Relaxed structures: Fd-3m C(100) on Pnma SrH2(100)

9 cells of C(100) on 2 of SrH2(100), with [01-1] along [001]; the film is strained by +1.5% and −3.5% in the plane and +0.3% along its normal. The learned potential PET-MAD placed the film on the substrate, for up to three pairs of terminations. DFT then relaxed up to 6 Å on each side of the interface, with the rest of the substrate held and the rest of the film rigid, and the same atoms of each slab alone.

The interface (C144H66Sr24), relaxed in r2SCAN+rVV10:
234
Lattice="0 7.2865 0 -7.6627 0 0 0 0 48" pbc="T T F"
H -4.786 4.979 7.264
H -0.955 4.979 7.264
H -4.784 0.625 7.538
H -0.952 0.625 7.538
Sr -6.697 6.364 8.133
Sr -2.866 6.364 8.133
Sr -4.786 2.851 8.485
Sr -0.955 2.851 8.485
H -6.704 4.082 9.075
H -2.873 4.082 9.075
H -6.7 1.266 9.721
H -2.869 1.266 9.721
H -4.786 5.961 10.105
H -0.955 5.961 10.105
H -4.786 3.109 10.89
H -0.955 3.109 10.89
Sr -6.702 4.469 11.46
Sr -2.87 4.469 11.46
Sr -4.787 0.79 11.552
Sr -0.956 0.79 11.552
H -6.703 6.769 12.197
H -2.872 6.769 12.197
H -6.705 2.345 12.924
H -2.873 2.345 12.924
H -4.789 4.941 13.262
H -0.958 4.941 13.262
H -4.789 0.518 14.014
H -0.958 0.518 14.014
Sr -6.705 6.466 14.606
Sr -2.873 6.466 14.606
Sr -4.789 2.823 14.739
Sr -0.958 2.823 14.739
H -6.705 4.161 15.332
H -2.873 4.161 15.332
H -6.705 1.298 16.084
H -2.873 1.298 16.084
H -4.789 5.988 16.421
H -0.958 5.988 16.421
H -4.789 3.125 17.173
H -0.958 3.125 17.173
Sr -6.705 4.463 17.766
Sr -2.873 4.463 17.766
Sr -4.789 0.82 17.899
Sr -0.958 0.82 17.899
H -6.705 6.769 18.491
H -2.873 6.769 18.491
H -6.705 2.345 19.243
H -2.873 2.345 19.243
H -4.789 4.941 19.581
H -0.958 4.941 19.581
H -4.791 0.484 20.392
H -1.016 0.509 20.425
Sr -2.91 6.369 20.932
Sr -6.749 6.466 20.939
Sr -0.883 2.863 21.018
Sr -4.79 2.809 21.07
H -2.86 4.048 21.596
H -6.64 4.212 21.665
H -6.687 1.449 22.224
H -2.967 1.23 22.579
H -1.248 5.78 22.692
H -4.24 5.903 23.064
H -6.723 6.648 23.322
H -0.787 2.956 23.397
H -4.787 3.055 23.54
Sr -0.925 0.603 23.907
Sr -5.045 0.712 24.056
Sr -2.667 4.191 24.06
Sr -6.678 4.527 24.191
H -3.28 1.848 25.526
H -3.264 6.69 25.518
H -7.54 1.901 25.647
C -0.768 4.279 26.316
C -0.705 6.699 26.326
C -0.73 1.85 26.356
C -5.41 1.842 26.529
C -3.776 1.843 26.513
C -5.445 6.702 26.494
C -3.773 6.709 26.503
C -5.306 4.283 26.599
C -3.814 4.284 26.566
C -0.721 5.487 27.149
C -0.737 0.62 27.168
C -0.774 3.075 27.159
C -5.761 0.628 27.317
C -3.406 0.629 27.322
C -5.767 3.055 27.291
C -3.409 3.063 27.319
C -5.742 5.502 27.325
C -3.405 5.499 27.323
C -7.071 0.624 28.138
C -2.042 0.63 28.114
C -7.082 3.067 28.123
C -2.052 3.064 28.113
C -7.077 5.486 28.13
C -2.059 5.498 28.124
C -4.569 0.633 28.314
C -4.567 3.054 28.324
C -4.564 5.509 28.33
C -7.118 1.846 29.032
C -2.02 1.849 29.028
C -7.111 4.275 29.036
C -2.017 4.277 29.027
C -7.111 6.699 29.043
C -2.019 6.709 29.031
C -4.575 1.846 29.163
C -4.565 4.28 29.159
C -4.567 6.711 29.169
C -0.738 1.846 29.939
C -0.735 4.275 29.939
C -0.738 6.703 29.941
C -5.855 1.845 29.986
C -3.278 1.845 29.983
C -5.848 4.275 29.984
C -3.274 4.274 29.984
C -5.849 6.705 29.989
C -3.279 6.707 29.988
C -5.843 0.632 30.866
C -3.288 0.632 30.866
C -0.734 0.632 30.866
C -5.843 3.061 30.866
C -3.288 3.061 30.866
C -0.734 3.061 30.866
C -5.843 5.489 30.866
C -3.288 5.489 30.866
C -0.734 5.489 30.866
C -7.12 0.632 31.756
C -4.566 0.632 31.756
C -2.011 0.632 31.756
C -7.12 3.061 31.756
C -4.566 3.061 31.756
C -2.011 3.061 31.756
C -7.12 5.489 31.756
C -4.566 5.489 31.756
C -2.011 5.489 31.756
C -7.12 1.846 32.65
C -4.566 1.846 32.65
C -2.011 1.846 32.65
C -7.12 4.275 32.65
C -4.566 4.275 32.65
C -2.011 4.275 32.65
C -7.12 6.704 32.65
C -4.566 6.704 32.65
C -2.011 6.704 32.65
C -5.843 1.846 33.54
C -3.288 1.846 33.54
C -0.734 1.846 33.54
C -5.843 4.275 33.54
C -3.288 4.275 33.54
C -0.734 4.275 33.54
C -5.843 6.704 33.54
C -3.288 6.704 33.54
C -0.734 6.704 33.54
C -5.843 0.632 34.434
C -3.288 0.632 34.434
C -0.734 0.632 34.434
C -5.843 3.061 34.434
C -3.288 3.061 34.434
C -0.734 3.061 34.434
C -5.843 5.489 34.434
C -3.288 5.489 34.434
C -0.734 5.489 34.434
C -7.12 0.632 35.324
C -4.566 0.632 35.324
C -2.011 0.632 35.324
C -7.12 3.061 35.324
C -4.566 3.061 35.324
C -2.011 3.061 35.324
C -7.12 5.489 35.324
C -4.566 5.489 35.324
C -2.011 5.489 35.324
C -7.119 1.846 36.215
C -4.565 1.846 36.215
C -2.011 1.846 36.215
C -7.119 4.275 36.215
C -4.565 4.275 36.215
C -2.011 4.275 36.215
C -7.119 6.704 36.215
C -4.565 6.704 36.215
C -2.011 6.704 36.215
C -5.842 1.846 37.102
C -3.288 1.846 37.102
C -0.734 1.846 37.102
C -5.842 4.275 37.102
C -3.288 4.275 37.102
C -0.734 4.275 37.102
C -5.842 6.704 37.102
C -3.288 6.704 37.102
C -0.734 6.704 37.102
C -5.844 0.631 37.991
C -3.29 0.631 37.991
C -0.736 0.631 37.991
C -5.844 3.06 37.991
C -3.29 3.06 37.991
C -0.736 3.06 37.991
C -5.844 5.489 37.991
C -3.29 5.489 37.991
C -0.736 5.489 37.991
C -7.125 0.631 38.888
C -4.57 0.631 38.888
C -2.016 0.631 38.888
C -7.125 3.06 38.888
C -4.57 3.06 38.888
C -2.016 3.06 38.888
C -7.125 5.489 38.888
C -4.57 5.489 38.888
C -2.016 5.489 38.888
C -6.969 1.846 39.734
C -4.415 1.846 39.734
C -1.861 1.846 39.734
C -6.969 4.275 39.734
C -4.415 4.275 39.734
C -1.861 4.275 39.734
C -6.969 6.703 39.734
C -4.415 6.703 39.734
C -1.861 6.703 39.734
H -5.972 1.841 40.021
H -3.418 1.841 40.021
H -0.864 1.841 40.021
H -5.972 4.27 40.021
H -3.418 4.27 40.021
H -0.864 4.27 40.021
H -5.972 6.699 40.021
H -3.418 6.699 40.021
H -0.864 6.699 40.021
H -7.404 1.848 40.733
H -4.85 1.848 40.733
H -2.296 1.848 40.733
H -7.404 4.277 40.733
H -4.85 4.277 40.733
H -2.296 4.277 40.733
H -7.404 6.705 40.733
H -4.85 6.705 40.733
H -2.296 6.705 40.733
